Relaxed structures from a DFT study of Fe in place of Ti at the 180° domain wall on (100) in tetragonal PbTiO3

They can include metastable forms and reference structures, such as a clean host or a free molecule. Learned potentials proposed many of the starting structures, and made any amorphous part.

The defect with the wall at one place (FeO108Pb36Ti35, charge -1, net moment 5 μB), relaxed in r2SCAN+rVV10:
180
Lattice="8.2658 0 0 0 7.8106 0 0.0004 0.0001 35.1343" pbc="T T T"
O 2.013 1.866 0.008
O 6.146 1.866 0.008
O 2.013 5.771 0.008
O 6.146 5.771 0.008
O 0.064 1.918 1.932
O 4.197 1.918 1.931
Ti 1.877 2.005 1.941
Ti 6.01 2.005 1.941
O 0.064 5.823 1.932
O 4.198 5.823 1.932
Ti 1.877 5.911 1.942
Ti 6.011 5.911 1.94
O 2.131 3.877 1.976
O 6.264 3.877 1.977
O 2.131 7.783 1.976
O 6.264 7.783 1.977
Pb 3.762 0.028 3.893
Pb 7.895 0.029 3.893
O 2.182 1.925 3.909
O 6.315 1.925 3.91
Pb 3.762 3.934 3.893
Pb 7.895 3.933 3.893
O 2.182 5.83 3.909
O 6.315 5.83 3.91
Ti 5.996 5.855 5.85
O 0.092 1.937 5.854
Ti 1.863 1.95 5.852
O 4.225 1.937 5.853
Ti 5.996 1.95 5.852
O 2.186 3.891 5.859
O 6.319 3.891 5.861
O 0.092 5.842 5.854
O 4.226 5.842 5.852
Ti 1.863 5.855 5.852
O 2.186 7.797 5.859
O 6.319 7.797 5.861
O 2.189 1.939 7.806
O 6.323 1.939 7.809
Pb 3.765 3.9 7.807
Pb 7.9 3.899 7.806
O 2.191 5.844 7.805
O 6.323 5.844 7.808
Pb 3.765 7.803 7.807
Pb 7.9 7.805 7.806
O 0.095 1.942 9.76
Ti 1.866 1.943 9.76
O 4.229 1.942 9.757
Ti 5.997 1.943 9.762
O 2.188 3.894 9.753
O 6.322 3.894 9.759
O 0.094 5.847 9.755
Ti 1.863 5.849 9.762
O 4.231 5.847 9.754
Ti 6 5.849 9.756
O 2.188 7.801 9.753
O 6.322 7.8 9.759
O 2.189 1.942 11.705
O 6.322 1.943 11.713
Pb 3.765 3.897 11.72
Pb 7.9 3.892 11.719
O 2.189 5.848 11.7
O 6.322 5.848 11.708
Pb 3.765 7.803 11.72
Pb 7.9 7.809 11.719
O 2.181 3.895 13.646
O 4.226 5.849 13.644
O 2.182 7.804 13.648
O 0.095 1.942 13.66
Ti 1.865 1.946 13.668
O 4.226 1.944 13.659
Ti 5.992 1.947 13.678
O 6.322 3.897 13.663
O 0.084 5.849 13.665
Ti 1.859 5.851 13.67
Ti 5.995 5.851 13.655
O 6.324 7.802 13.663
O 2.172 1.945 15.612
O 6.322 1.941 15.621
Pb 3.742 3.936 15.647
Pb 7.913 3.931 15.63
O 2.189 5.848 15.579
O 6.305 5.849 15.608
Pb 3.74 7.777 15.647
Pb 7.91 7.791 15.624
O 2.2 0.023 17.578
O 6.314 0.001 17.579
O 0.079 1.944 17.582
O 4.228 1.942 17.582
Ti 1.858 1.952 17.564
Ti 6 1.958 17.567
O 2.201 3.869 17.582
O 6.307 3.887 17.579
O 4.262 5.848 17.585
O 8.246 5.833 17.597
Fe 1.835 5.859 17.566
Ti 6.047 5.864 17.563
Pb 7.923 0.01 19.466
O 2.181 1.933 19.54
O 6.329 1.93 19.53
Pb 3.761 3.968 19.45
Pb 7.937 3.982 19.454
O 6.31 5.839 19.547
Pb 3.756 7.809 19.452
O 2.2 5.841 19.57
O 0.101 1.932 21.534
O 4.237 1.932 21.532
Ti 1.907 2.008 21.465
Ti 6.044 2.015 21.456
O 2.18 3.887 21.504
O 6.311 3.889 21.494
O 0.093 5.833 21.522
O 4.231 5.842 21.549
Ti 1.906 5.916 21.469
Ti 6.041 5.915 21.482
O 2.176 7.798 21.51
O 6.32 7.792 21.493
Pb 4.061 0.182 23.361
Pb 8.186 0.181 23.369
O 2.101 1.887 23.441
O 6.23 1.875 23.435
Pb 4.046 4.072 23.361
Pb 8.199 4.082 23.376
O 2.087 5.776 23.447
O 6.239 5.787 23.44
O 4.03 1.919 25.38
O 8.16 1.92 25.373
Ti 2.216 1.998 25.36
Ti 6.346 2.001 25.355
O 1.966 3.878 25.425
O 6.099 3.879 25.417
O 4.03 5.825 25.377
O 8.159 5.821 25.384
Ti 2.218 5.905 25.36
Ti 6.347 5.904 25.363
O 1.965 7.785 25.419
O 6.101 7.784 25.42
Pb 0.322 0.03 27.291
Pb 4.455 0.032 27.291
O 6.04 1.925 27.348
Pb 0.322 3.937 27.291
Pb 4.454 3.934 27.29
O 6.038 5.829 27.349
O 1.906 1.922 27.35
O 1.906 5.831 27.351
O 3.988 1.933 29.299
O 8.121 1.933 29.3
Ti 2.216 1.957 29.271
Ti 6.349 1.957 29.27
O 1.894 3.89 29.306
O 6.027 3.89 29.306
O 3.989 5.839 29.301
O 8.121 5.839 29.3
Ti 2.216 5.863 29.271
Ti 6.348 5.862 29.272
O 1.894 7.795 29.308
O 6.027 7.795 29.305
Pb 0.307 0.032 31.206
Pb 4.44 0.033 31.206
O 1.884 1.926 31.246
O 6.017 1.925 31.246
Pb 0.307 3.937 31.206
Pb 4.44 3.937 31.206
O 1.884 5.83 31.246
O 6.017 5.831 31.246
O 3.989 1.923 33.231
O 8.122 1.923 33.231
Ti 2.179 2.009 33.185
Ti 6.311 2.01 33.185
O 1.914 3.881 33.191
O 6.047 3.881 33.19
O 3.989 5.828 33.231
O 8.122 5.828 33.231
Ti 2.179 5.915 33.185
Ti 6.311 5.915 33.186
O 1.914 7.786 33.191
O 6.047 7.786 33.191
Pb 4.124 0.196 35.113
Pb 8.257 0.196 35.113
Pb 4.122 4.102 35.113
Pb 8.258 4.101 35.112
